Relaxed surfaces of SrBiCs (P4/nmm)

Miller indices refer to the conventional cell with roughly a = 5.8 Å, c = 8.8 Å. A slab's termination, or an adsorbate's site, needn't be the most stable one. Unless it was free, the lattice is the bulk crystal's, which may come from another functional.

A (001) slab (4 Bi, 4 Cs and 4 Sr atoms), relaxed in r2SCAN:
12
Lattice="5.7958 0 0 0 5.7958 0 0 0 32.0815" pbc="T T F"
Cs 4.347 4.347 8.25
Bi 1.449 1.449 9.725
Sr 4.347 1.449 11.515
Sr 1.449 4.347 11.515
Bi 4.347 4.347 13.277
Cs 1.449 1.449 14.863
Cs 4.347 4.347 17.219
Bi 1.449 1.449 18.804
Sr 4.347 1.449 20.567
Sr 1.449 4.347 20.567
Bi 4.347 4.347 22.357
Cs 1.449 1.449 23.831
